Relaxed structures: amorphous SiO2/HfO2 with an oxide layer of 75% Sn and 25% Po

Each slab has the added oxide between SiO2 below and HfO2 above. Learned potentials melted, quenched and relaxed it. DFT then relaxed only its middle, for up to 12 steps.

A slab (Hf24O112Po2Si24Sn6), relaxed in r2SCAN:
168
Lattice="10.5 0 0 0 10.5 0 0 0 29" pbc="T T F"
O 7.008 1.477 5.23
O 7.602 4.289 5.263
O 7.91 9.407 5.316
O 3.692 1.853 5.431
O 3.615 4.779 5.531
O 8.846 6.849 5.489
O 2.352 7.379 5.606
O 5.194 10.15 5.634
O 0.074 8.82 5.839
O 2.514 9.981 5.932
Si 6.789 10.482 5.875
Si 7.038 2.917 6
Si 9.007 8.393 6.041
Si 7.943 5.652 6.136
Si 3.836 0.393 6.184
Si 3.943 3.288 6.185
Si 1.629 8.667 6.327
Si 2.973 6.073 6.353
O 6.534 6.389 6.448
O 5.534 3.272 6.541
O 1.665 5.462 7.104
O 8.116 2.613 7.166
O 2.869 3.189 7.415
O 4.109 6.675 7.359
O 8.678 5.124 7.5
O 6.96 10.434 7.495
O 8.649 8.45 7.64
O 0.127 3.354 7.718
O 3.984 0.674 7.79
Si 5.672 6.67 7.779
Si 1.584 4.051 7.883
Si 9.042 3.619 8.014
O 1.655 8.47 7.953
Si 7.398 9.168 8.416
O 6.181 8.06 8.475
O 5.913 5.393 8.747
Si 3.833 0.324 9.376
Si 1.348 9.109 9.428
O 8.718 3.452 9.547
O 1.735 4.366 9.461
O 10.373 9.722 9.669
O 2.284 10.425 9.651
O 7.837 9.714 9.843
O 4.208 1.723 10.097
O 4.627 9.573 10.09
Si 5.712 5.524 10.382
O 1.614 7.975 10.547
O 4.706 6.823 10.564
Si 9.174 10.175 10.65
O 9.2 1.249 10.924
O 5.069 4.125 10.939
Si 9.156 2.863 10.962
Si 1.48 4.193 11.036
O 7.089 5.836 11.142
O 9.78 6.817 11.053
Si 4.956 8.337 11.137
Si 4.207 2.812 11.305
O 0.118 3.396 11.371
O 2.662 3.244 11.615
Si 0.775 7.077 11.638
O 6.444 8.503 11.709
O 1.52 5.627 11.77
Sn 8.068 7.407 11.829
O 7.998 3.418 11.918
O 9.088 9.326 12.041
O 3.992 8.486 12.46
O 4.555 1.958 12.662
Po 2.942 0.699 13.134
O 0.81 7.778 13.1
Si 7.753 3.349 13.495
O 0.517 0.196 13.636
O 7.361 1.773 13.671
O 8.57 7.343 13.761
O 6.511 4.281 14.025
Sn 10.018 8.994 13.977
Si 4.249 8.439 14.081
O 9.134 3.847 14.164
O 3.948 10.021 14.478
O 2.365 1.818 14.613
O 5.724 8.046 14.584
O 3.165 7.47 14.788
O 4.032 4.425 15.115
O 8.234 9.395 15.097
Po 7.343 0.763 15.409
Si 5.635 4.335 15.394
Hf 0.658 1.086 15.491
Hf 7.412 7.449 15.501
O 9.106 1.5 15.686
Sn 9.831 4.56 15.831
Sn 2.873 5.861 15.806
O 0.308 9.561 15.959
O 0.915 5.855 16.116
O 8.629 6.05 16.09
O 0.547 3.034 16.222
O 6.123 2.999 16.25
O 6.005 5.763 16.167
O 1.536 0.915 17.401
O 6.966 8.066 17.544
O 3.435 5.986 17.678
O 4.492 0.83 17.95
O 7.024 0.795 17.862
O 9.574 4.333 17.915
O 1.695 7.923 17.995
O 9.719 7.87 18.005
O 4.526 8.144 18.037
Hf 5.528 6.326 18.102
Hf 0.504 9.62 18.054
O 9.752 0.884 18.164
Sn 5.713 2.469 18.197
Hf 0.571 2.601 18.279
O 4.98 4.301 18.322
O 1.567 4.405 18.294
Hf 0.641 6.24 18.347
Hf 5.783 9.668 18.393
O 7.257 6.039 19.248
O 7.324 2.776 19.378
Hf 8.416 0.87 19.535
Hf 3.207 4.518 19.462
Hf 3.098 7.926 19.493
Hf 8.424 7.871 19.452
O 2.04 9.806 19.522
Sn 3.245 0.893 19.586
O 2.115 2.51 19.599
Hf 8.469 4.422 19.579
O 7.249 9.572 19.742
O 1.977 6.239 19.905
O 9.768 9.584 19.939
O 4.601 2.493 19.999
O 9.793 2.696 20.001
O 9.76 6.141 19.968
O 4.54 6.265 19.981
O 4.561 9.696 20.031
O 3.395 0.911 21.648
O 8.644 0.894 21.647
O 3.395 4.405 21.641
O 8.645 4.395 21.642
O 3.394 7.913 21.644
O 8.645 7.897 21.645
O 0.674 0.904 21.843
O 5.924 0.902 21.84
O 0.674 4.402 21.843
O 5.924 4.402 21.837
O 0.672 7.907 21.844
O 5.924 7.905 21.839
Hf 4.809 2.653 22.126
Hf 10.06 2.651 22.128
Hf 4.812 6.154 22.122
Hf 10.062 6.151 22.128
Hf 4.807 9.654 22.13
Hf 10.058 9.654 22.131
Hf 2.144 0.907 23.234
Hf 7.393 0.897 23.231
Hf 2.149 4.404 23.229
Hf 7.397 4.397 23.227
Hf 2.147 7.907 23.231
Hf 7.395 7.897 23.23
O 8.689 2.646 23.6
O 3.442 2.66 23.603
O 8.694 6.141 23.6
O 3.445 6.157 23.595
O 8.689 9.642 23.605
O 3.44 9.658 23.605
O 0.999 2.656 23.659
O 6.248 2.65 23.654
O 1.004 6.156 23.654
O 6.251 6.151 23.651
O 6.247 9.65 23.658
O 0.997 9.659 23.66

A slab (Hf24O112Po2Si24Sn6), relaxed in r2SCAN:
168
Lattice="10.5 0 0 0 10.5 0 0 0 30" pbc="T T F"
O 0.666 5.363 5.481
O 9.705 2.914 5.563
O 4.953 0.424 5.921
O 2.442 7.147 5.851
O 10.183 0.298 5.99
O 7.594 1.298 6.001
O 0.193 8.203 6.087
O 2.316 9.972 6.088
Si 9.18 1.547 6.339
Si 10.303 4.247 6.296
O 4.221 5.457 6.329
Si 0.956 6.766 6.304
O 5.508 2.968 6.457
O 4.506 8.368 6.549
Si 6.073 1.426 6.603
O 6.653 5.391 6.594
Si 0.749 9.684 6.553
Si 3.874 9.891 6.624
O 9.153 5.271 6.755
Si 3.725 6.947 6.786
Si 5.353 4.503 6.974
O 0.578 3.699 7.618
Si 7.882 5.614 7.6
O 9.308 1.839 7.938
O 0.909 6.389 7.903
O 6.154 0.969 8.169
O 0.769 9.697 8.186
O 3.804 10.355 8.188
O 7.91 7.113 8.25
O 3.369 6.848 8.383
O 5.13 4.514 8.595
Si 10.492 2.656 8.713
O 7.689 4.542 8.821
Si 4.909 0.551 9.138
O 1.204 1.643 9.091
Si 2.011 6.292 9.089
O 2.501 4.654 9.361
O 4.065 2.087 9.498
Si 1.176 0.047 9.558
Si 6.332 4.724 9.714
Si 7.687 7.211 9.842
O 10.033 3.491 9.986
Si 3.289 3.394 10.067
O 6.42 6.261 10.251
O 9.069 6.513 10.293
O 7.491 8.708 10.304
O 1.333 6.967 10.378
O 5.401 10.268 10.426
O 2.521 10.304 10.481
O 10.47 10.173 10.586
O 6.079 3.71 10.924
Si 10.403 6.695 11.138
Si 6.729 9.764 11.279
O 7.701 0.501 11.554
O 3.115 3.591 11.6
Si 9.958 3.75 11.593
O 0.037 5.277 11.906
O 8.412 3.672 12.008
O 10.041 7.99 12.07
Si 0 9.598 12.109
Si 2.81 10.262 12.148
O 0.348 2.641 12.316
Si 6.815 3.639 12.418
O 6.399 9.014 12.673
O 3.991 9.297 12.668
O 3 1.225 12.786
O 1.502 9.476 12.75
O 9.791 0.075 13.185
O 6.534 2.286 13.275
Sn 2.078 2.896 13.261
O 6.399 4.934 13.29
Sn 8.029 0.986 13.485
Si 5.161 9.078 13.77
O 1.809 4.57 14.209
Po 10.042 6.615 14.435
O 9.213 4.743 14.775
O 8.168 7.161 14.801
O 5.025 7.829 14.754
O 5.339 10.395 14.785
O 7.849 10.088 14.878
O 9.089 1.925 14.976
Hf 7.274 5.34 15.055
O 1.429 2.176 15.16
O 0.034 8.566 15.397
Po 0.304 0.37 15.489
Si 6.584 10.274 15.856
Hf 1.052 4.065 16.062
O 0.432 6.122 16.248
O 7.082 3.827 16.407
O 6.197 6.124 16.61
O 3.004 7.013 16.645
Sn 1.329 7.919 16.743
Sn 8.369 2.29 16.849
Sn 4.903 7.637 16.86
O 6.349 9.043 16.913
O 1.856 9.911 16.912
O 6.852 0.917 17.017
O 9.689 0.572 17.201
O 2.501 4.049 17.243
O 10.048 3.45 17.328
Hf 6.386 4.837 18.253
O 4.63 6.198 18.528
O 4.593 8.772 18.596
O 7.858 3.146 18.674
O 4.827 3.622 18.725
O 8.187 5.747 18.668
O 0.828 8.177 18.651
O 8.067 8.506 18.775
Sn 6.508 9.828 18.926
Hf 3.067 4.782 19.011
O 1.032 5.365 19.044
Hf 2.568 9.999 19.015
O 3.611 1.044 19.141
Hf 9.862 9.792 19.083
Hf 9.711 4.513 19.161
O 0.909 0.306 19.59
O 8.381 0.441 19.575
O 6.06 0.952 20
Hf 4.557 2.34 20.289
Hf 8.002 7.164 20.323
Hf 4.622 7.4 20.3
Hf 7.841 2.135 20.426
O 6.273 6.168 20.361
O 2.9 6.298 20.439
Hf 0.983 7.041 20.406
O 2.966 3.572 20.637
O 9.725 6.062 20.634
O 9.546 3.317 20.702
O 6.291 8.731 20.726
O 2.821 8.823 20.688
O 9.858 8.622 20.771
O 6.299 3.381 20.857
O 1.035 2.272 22.447
O 4.538 2.27 22.442
O 8.036 2.274 22.442
O 1.044 7.523 22.429
O 4.538 7.521 22.44
O 8.037 7.523 22.433
O 1.043 4.797 22.631
O 4.54 4.797 22.632
O 8.041 4.801 22.63
O 4.542 10.048 22.638
O 1.041 10.052 22.626
O 8.039 10.051 22.633
Hf 2.791 3.682 22.925
Hf 6.291 3.683 22.921
Hf 9.789 3.685 22.926
Hf 2.79 8.934 22.918
Hf 6.291 8.935 22.923
Hf 9.79 8.938 22.912
Hf 1.04 1.017 24.027
Hf 4.541 1.02 24.027
Hf 8.04 1.022 24.026
Hf 1.043 6.274 24.015
Hf 4.542 6.268 24.022
Hf 8.042 6.273 24.018
O 2.79 2.314 24.401
O 6.288 2.314 24.396
O 9.784 2.318 24.403
O 2.793 5.124 24.447
O 6.292 5.122 24.446
O 9.792 5.128 24.445
O 2.785 7.566 24.392
O 6.294 7.563 24.395
O 9.792 7.569 24.382
O 2.787 10.372 24.446
O 9.792 10.374 24.443
O 6.293 10.372 24.454

A slab (Hf24O112Po2Si24Sn6), relaxed in r2SCAN:
168
Lattice="10.5 0 0 0 10.5 0 0 0 30" pbc="T T F"
O 6.724 8.22 5.345
O 9.567 7.525 5.366
O 1.742 6.793 5.822
O 4.538 7.1 5.866
Si 8.147 7.855 6.134
Si 0.199 6.823 6.345
Si 5.357 8.448 6.283
O 7.968 3.675 6.515
O 10.166 5.298 6.594
Si 3.17 6.574 6.594
O 4.016 9.436 6.625
O 6.979 1.038 6.807
O 5.403 3.307 6.795
O 3.407 5.007 6.846
O 8.493 9.266 6.916
O 7.877 6.436 6.979
Si 6.842 2.643 7.143
Si 8.683 5.002 7.2
O 6.141 8.973 7.64
Si 7.304 10.127 7.628
O 0.11 7.643 7.746
Si 4.506 4.257 7.762
O 3.148 7.397 7.999
Si 3.329 9.028 8.074
O 1.824 9.548 8.323
O 5.345 5.358 8.675
O 6.963 2.756 8.753
O 3.683 3.305 8.773
O 8.854 4.557 8.774
Si 0.592 8.653 8.91
O 7.638 0.006 9.154
O 9.391 1.949 9.4
O 4.172 9.455 9.39
O 10.077 9.801 9.394
Si 8.34 3.195 9.503
Si 9.028 0.421 9.864
O 0.722 7.684 10.193
Si 3.883 3.297 10.43
Sn 5.61 5.961 10.493
O 3.19 7.386 10.709
O 7.641 6.215 10.808
Si 4.224 8.64 10.787
O 3.978 4.847 10.927
O 2.748 2.316 11.046
O 5.333 2.721 11.042
O 7.9 3.37 11.049
O 5.607 7.871 10.999
Si 1.718 7.134 11.304
O 8.768 0.536 11.444
O 1.469 5.621 11.737
Si 6.536 3.337 11.915
O 3.786 9.484 12.114
O 6.27 4.941 12.333
Si 7.698 5.887 12.386
O 0.436 3.381 12.485
O 1.461 0.08 12.722
Sn 1.771 1.97 12.738
O 1.626 8 12.669
Si 8.528 0.142 12.98
Si 1.371 4.61 12.973
Si 2.424 9.354 13.035
O 9.154 9.144 13.082
O 8.85 5.071 13.15
O 7.439 7.19 13.342
O 6.92 0.215 13.39
O 6.773 2.704 13.352
O 2.789 3.732 13.383
O 9.4 1.113 13.931
Si 8.572 8.074 14.127
Si 6.222 1.458 14.227
O 4.556 1.65 14.303
O 1.037 5.269 14.392
O 2.902 9.138 14.582
Po 4.471 7.811 14.731
O 1.215 1.994 14.813
O 5.097 4.801 14.831
O 9.662 7.162 14.895
Sn 9.653 5.17 14.982
Sn 3.82 3.352 15.071
Si 10.135 1.823 15.193
O 7.883 8.992 15.241
O 9.259 3.269 15.435
O 6.724 1.54 15.736
O 5.368 9.208 15.859
O 6.468 6.915 15.984
O 3.72 6.843 16.284
Si 6.804 8.485 16.304
O 9.671 1.2 16.628
Sn 5.318 5.417 16.714
O 10.282 5.401 16.942
Sn 7.967 2.364 17.006
O 3.661 4.029 16.97
Po 0.998 7.107 17.01
O 6.912 4.218 17.201
O 10.084 8.352 17.607
O 7.33 8.793 17.735
O 7.149 1.463 18.589
O 8.804 3.252 18.692
O 1.533 5.943 18.739
O 5.21 5.863 18.726
O 1.885 8.436 18.774
O 1.568 3.378 18.927
O 1.656 0.511 18.959
O 4.832 0.604 19.006
O 4.961 8.615 18.997
O 8.613 5.79 19.14
Hf 0.043 9.733 19.063
Hf 6.628 9.977 19.134
O 5.152 3.44 19.151
Hf 3.351 4.324 19.177
Hf 10.361 4.512 19.212
Hf 6.966 4.441 19.317
Hf 3.349 9.774 19.45
O 8.722 10.341 19.352
Hf 8.584 1.699 20.37
Hf 5.135 7.183 20.403
O 10.352 8.233 20.437
Hf 1.531 1.909 20.483
Hf 5.168 1.944 20.497
Hf 1.676 7.138 20.484
O 6.97 8.293 20.47
O 10.26 3.01 20.639
Hf 8.595 7.158 20.558
O 3.317 2.989 20.691
O 3.35 5.735 20.729
O 7.048 3.049 20.763
O 10.471 0.501 20.931
O 0.014 5.715 20.908
O 6.762 5.789 20.92
O 3.343 8.277 20.884
O 3.304 0.51 21.02
O 6.767 0.508 20.976
O 1.608 1.637 22.597
O 5.12 1.638 22.594
O 8.613 1.644 22.594
O 1.617 6.886 22.589
O 5.112 6.889 22.592
O 8.612 6.891 22.589
O 1.614 4.357 22.785
O 5.113 4.359 22.782
O 8.613 4.364 22.789
O 1.611 9.609 22.786
O 5.112 9.611 22.791
O 8.612 9.614 22.785
Hf 3.362 0.223 23.077
Hf 6.862 0.229 23.079
Hf 10.362 0.229 23.078
Hf 3.363 5.475 23.072
Hf 6.862 5.478 23.072
Hf 10.364 5.476 23.072
Hf 1.612 2.89 24.18
Hf 5.114 2.892 24.176
Hf 8.613 2.891 24.181
Hf 1.611 8.137 24.175
Hf 5.111 8.138 24.178
Hf 8.611 8.141 24.174
O 3.365 1.595 24.547
O 3.363 6.842 24.547
O 6.861 6.846 24.546
O 10.365 6.845 24.543
O 6.867 1.597 24.554
O 10.36 1.596 24.555
O 3.363 4.037 24.602
O 6.86 4.04 24.601
O 10.364 4.039 24.604
O 3.359 9.285 24.605
O 6.862 9.287 24.604
O 10.36 9.286 24.602

A slab (Hf24O112Po2Si24Sn6), relaxed in r2SCAN:
168
Lattice="10.5 0 0 0 10.5 0 0 0 30" pbc="T T F"
O 8.241 4.316 5.487
O 5.349 4.508 5.62
O 0.232 5.026 5.606
O 10.277 2.437 6.008
O 2.716 5.594 6.02
O 0.695 7.567 6.077
Si 9.689 3.949 6.192
Si 6.854 4.629 6.302
O 0.072 10.287 6.255
O 8.18 1.117 6.449
Si 1.188 6.043 6.424
O 2.595 9.152 6.436
Si 3.985 4.705 6.545
O 5.634 1.477 6.669
Si 0.996 9.025 6.743
Si 9.772 1.103 6.807
O 3.477 3.138 6.784
O 6.851 6.189 6.811
O 5.046 8.304 7.248
Si 7.044 1.832 7.364
Si 4.295 1.884 7.481
O 6.988 3.467 7.453
Si 3.743 9.258 7.585
O 3.729 0.395 7.798
O 9.613 4.097 7.82
O 4.532 5.652 7.796
Si 5.669 6.847 7.751
O 0.929 5.877 8.035
O 0.747 9.041 8.354
O 9.845 1.242 8.458
O 7.288 1.22 8.86
O 4.702 2.615 8.865
Si 10.188 5.199 8.858
O 3.22 8.6 8.978
O 8.946 6.193 9.143
O 6.398 7.083 9.176
Si 8.701 1.326 9.65
Si 1.75 8.939 9.613
Si 7.718 6.708 10.022
O 0.232 4.717 10.285
O 8.499 2.759 10.426
O 1.976 10.306 10.421
Si 4.552 2.743 10.473
O 8.85 0.18 10.796
O 0.583 1.912 10.773
O 3.163 2.032 10.804
O 1.613 7.855 10.789
O 4.534 4.296 10.933
O 8.007 8.101 10.867
Si 1.897 1.184 11.222
O 7.311 5.759 11.296
O 5.609 2.066 11.491
Sn 10.009 3.343 11.462
O 5.264 8.176 11.676
Sn 3.307 7.978 11.827
O 3.146 6.136 12.175
Si 8.581 0.173 12.401
Si 4.025 4.838 12.365
Po 6.981 7.494 12.518
O 7.007 0.416 12.742
O 1.883 0.92 12.853
Si 5.808 1.462 12.981
O 2.905 3.81 12.95
O 9.512 1.314 13.099
O 0.163 3.786 13.215
O 8.734 9.227 13.188
O 2.943 9.051 13.393
O 4.444 0.735 13.513
O 5.2 5.109 13.467
Si 2.978 0.11 13.768
Si 1.618 4.147 13.854
O 6.266 2.526 14.116
O 1.512 5.675 14.381
O 6.328 8.76 14.482
Hf 0.066 1.591 14.908
O 1.685 3.041 15.038
Si 5.118 5.322 15.112
O 4.608 6.879 15.248
Sn 8.26 9.444 15.195
O 2.333 0.286 15.274
O 9.976 10.382 15.527
O 9.118 2.676 15.552
Si 5.307 8.286 15.645
O 6.624 5.27 15.74
Sn 7.254 2.228 15.797
O 4.08 4.299 15.784
O 8.742 7.631 15.782
O 7.166 0.293 16.14
Sn 0.692 6.138 16.072
O 4.169 9.295 16.149
Si 3.156 10.436 16.702
O 9.558 5.24 16.784
O 3.968 1.345 16.938
Hf 2.765 3.206 16.851
O 1.062 7.823 16.879
O 6.315 8.079 16.92
Hf 7.793 6.361 16.966
O 1.117 1.949 17.221
O 1.579 4.814 17.329
O 6.498 2.76 17.494
O 2.396 10.011 18.079
Hf 5.339 1.671 18.649
O 3.896 3.163 18.628
O 3.979 7.054 18.617
O 9.312 3.209 18.738
O 6.753 6.485 18.722
O 9.248 6.724 18.706
Sn 10.493 4.916 18.792
O 4.938 10.178 18.844
O 9.636 10.443 18.799
Hf 5.555 8.176 18.858
Po 0.418 8.342 18.867
Hf 0.263 1.663 18.983
O 1.196 6.426 19.496
O 1.19 3.537 19.657
O 7.058 1.433 19.894
O 7.117 8.612 20.129
Hf 3.216 10.185 20.119
O 1.86 1.2 20.16
Hf 3.043 6.79 20.289
O 1.912 8.659 20.34
Hf 8.354 10.238 20.338
Hf 2.966 3.129 20.391
Hf 8.1 3.194 20.379
Hf 8.013 6.561 20.356
O 7.015 4.792 20.571
O 4.354 1.531 20.679
O 9.531 5.004 20.714
O 9.518 1.525 20.843
O 3.801 4.963 20.782
O 4.396 8.416 20.773
O 9.568 8.505 20.78
O 3.141 3.229 22.438
O 8.391 3.223 22.439
O 3.14 6.724 22.438
O 8.39 6.727 22.438
O 3.139 10.223 22.437
O 8.389 10.226 22.439
O 0.421 3.224 22.634
O 5.669 3.224 22.636
O 0.419 6.72 22.635
O 5.669 6.726 22.633
O 0.417 10.223 22.634
O 5.67 10.225 22.635
Hf 4.557 1.474 22.919
Hf 9.806 1.474 22.921
Hf 4.555 4.975 22.921
Hf 9.806 4.972 22.921
Hf 4.555 8.476 22.92
Hf 9.805 8.472 22.92
Hf 1.893 3.224 24.024
Hf 7.143 3.224 24.025
Hf 1.893 6.721 24.024
Hf 7.141 6.725 24.023
Hf 1.892 10.222 24.021
Hf 7.144 10.224 24.025
O 0.748 1.474 24.447
O 3.189 1.476 24.39
O 5.997 1.474 24.45
O 8.44 1.477 24.396
O 3.189 4.977 24.396
O 5.996 4.976 24.448
O 8.437 4.975 24.393
O 0.748 8.472 24.445
O 3.19 8.474 24.395
O 5.998 8.477 24.447
O 8.441 8.475 24.396
O 0.746 4.972 24.451

A slab (Hf24O112Po2Si24Sn6), relaxed in r2SCAN:
168
Lattice="10.5 0 0 0 10.5 0 0 0 29" pbc="T T F"
O 6.974 1.133 5.014
O 1.548 0.157 5.238
O 4.211 0.313 5.194
O 9.504 0.503 5.204
O 8.792 3.213 5.204
Si 8.408 1.641 5.603
O 10.424 8.464 5.732
Si 5.689 0.572 5.864
Si 2.854 0.858 5.91
O 9.564 5.928 5.852
Si 0.152 10.073 5.897
O 3.076 2.492 5.985
Si 8.686 4.574 6.149
O 7.142 5.053 6.13
O 6.045 9.573 6.359
Si 9.586 7.378 6.629
O 4.683 4.481 6.747
O 8.088 7.968 6.728
O 5.433 1.809 6.901
Si 4.251 2.934 7.047
O 8.391 1.663 7.237
Si 5.97 5.375 7.194
O 5.741 6.997 7.273
Si 6.633 8.383 7.271
O 2.651 0.529 7.52
O 0.215 10.229 7.533
O 0.504 2.255 7.575
O 9.149 4.119 7.643
Si 9.465 2.589 8.039
Si 1.196 0.878 8.154
O 10.138 7.206 8.162
O 3.826 2.789 8.586
O 6.43 4.784 8.63
O 6.766 9.087 8.714
O 9.344 2.26 9.595
O 1.127 0.99 9.728
O 7.08 0.98 9.778
Si 10.359 6.97 9.789
O 2.961 5.113 9.896
Si 3.621 3.599 10.009
Si 6.484 10 9.98
O 1.428 7.263 10.085
O 4.906 10.228 10.135
Si 6.418 4.696 10.225
O 3.871 7.849 10.291
Si 8.015 2.082 10.464
O 10.163 5.507 10.566
Si 2.821 6.614 10.607
O 9.361 7.961 10.611
O 7.473 3.572 10.676
O 5.04 3.946 10.722
O 6.753 6.156 10.724
O 2.884 2.484 10.983
Si 1.971 1.113 11.085
Si 3.955 9.293 11.051
O 2.594 10.125 11.139
O 7.003 9.27 11.371
Sn 7.88 7.347 11.822
O 8.259 1.536 11.967
Si 10.074 5.151 12.187
O 3.065 6.479 12.193
O 9.851 3.55 12.326
O 1.059 1.161 12.418
O 4.517 9.362 12.578
O 8.816 5.944 12.823
O 6.065 7.227 13.005
Si 8.804 2.614 13.087
O 0.842 5.415 13.136
Po 10.423 10.174 13.306
Hf 6.281 9.357 13.415
O 4.958 4.747 13.507
O 8.159 8.54 13.612
O 1.147 8.553 13.635
Po 5.422 2.81 13.732
O 7.554 3.526 13.651
Sn 2.03 6.797 13.816
Si 5.425 6.189 14.049
O 9.423 1.535 14.115
O 6.541 0.687 14.294
O 4.068 6.902 14.691
O 3.88 2.525 15.013
O 0.646 0.148 15.131
O 6.546 5.938 15.222
O 6.104 8.648 15.398
O 9.521 3.542 15.616
O 6.407 2.795 15.684
Sn 7.812 4.429 15.749
Hf 8.044 7.745 15.721
O 1.629 6.985 15.767
O 2.892 9.575 15.77
Si 6.731 1.14 15.88
Hf 10.335 1.855 16.042
O 9.556 8.85 15.958
O 9.013 6.077 16.111
Sn 4.29 8.371 16.125
Hf 1.02 8.927 16.317
O 1.683 2.356 16.362
Si 3.132 3.011 16.383
O 2.965 4.617 16.422
O 8.216 0.821 16.48
O 5.489 0.453 16.635
Hf 1.92 5.852 17.553
O 7.587 4.692 17.744
O 3.607 7.431 17.74
O 3.912 2.635 17.83
O 7.66 7.632 17.786
O 0.306 7.271 17.992
O 10.063 1.909 18.065
O 0.316 4.682 18.099
O 1.032 9.735 18.123
O 6.885 2.24 18.247
Hf 9.126 5.99 18.279
Sn 5.137 1.047 18.501
Sn 8.377 0.919 18.597
O 3.869 10.132 18.987
O 6.67 10.267 19.005
O 2.707 5.293 19.251
Hf 0.224 8.635 19.526
O 9.057 9.809 19.505
Hf 0.052 3.279 19.569
Hf 7.091 3.752 19.606
Hf 3.73 8.348 19.598
Hf 7.328 8.497 19.588
Hf 3.724 3.718 19.718
O 5.443 4.742 19.738
O 8.947 4.687 19.847
O 9.018 7.339 20.034
O 1.889 2.599 20.087
O 5.53 7.675 20.088
O 5.259 2.176 20.164
O 8.818 2.17 20.175
O 1.924 7.731 20.169
O 0.181 3.453 21.781
O 3.674 3.453 21.778
O 7.185 3.451 21.781
O 0.18 8.701 21.774
O 3.677 8.7 21.773
O 7.185 8.7 21.775
O 0.178 0.924 21.975
O 3.676 0.924 21.973
O 7.181 0.923 21.97
O 0.177 6.172 21.974
O 3.679 6.173 21.973
O 7.178 6.171 21.969
Hf 1.927 2.039 22.264
Hf 5.428 2.037 22.257
Hf 8.93 2.041 22.262
Hf 1.927 7.287 22.255
Hf 5.429 7.287 22.258
Hf 8.928 7.289 22.256
Hf 0.177 4.702 23.367
Hf 3.677 4.701 23.365
Hf 7.178 4.703 23.364
Hf 0.178 9.949 23.361
Hf 3.677 9.948 23.36
Hf 7.18 9.952 23.36
O 1.93 3.405 23.741
O 5.425 3.406 23.728
O 8.933 3.406 23.739
O 1.93 8.652 23.73
O 5.429 8.655 23.728
O 8.931 8.655 23.731
O 1.927 0.595 23.79
O 5.429 0.596 23.782
O 8.928 0.598 23.789
O 1.927 5.848 23.788
O 5.429 5.849 23.791
O 8.924 5.85 23.787
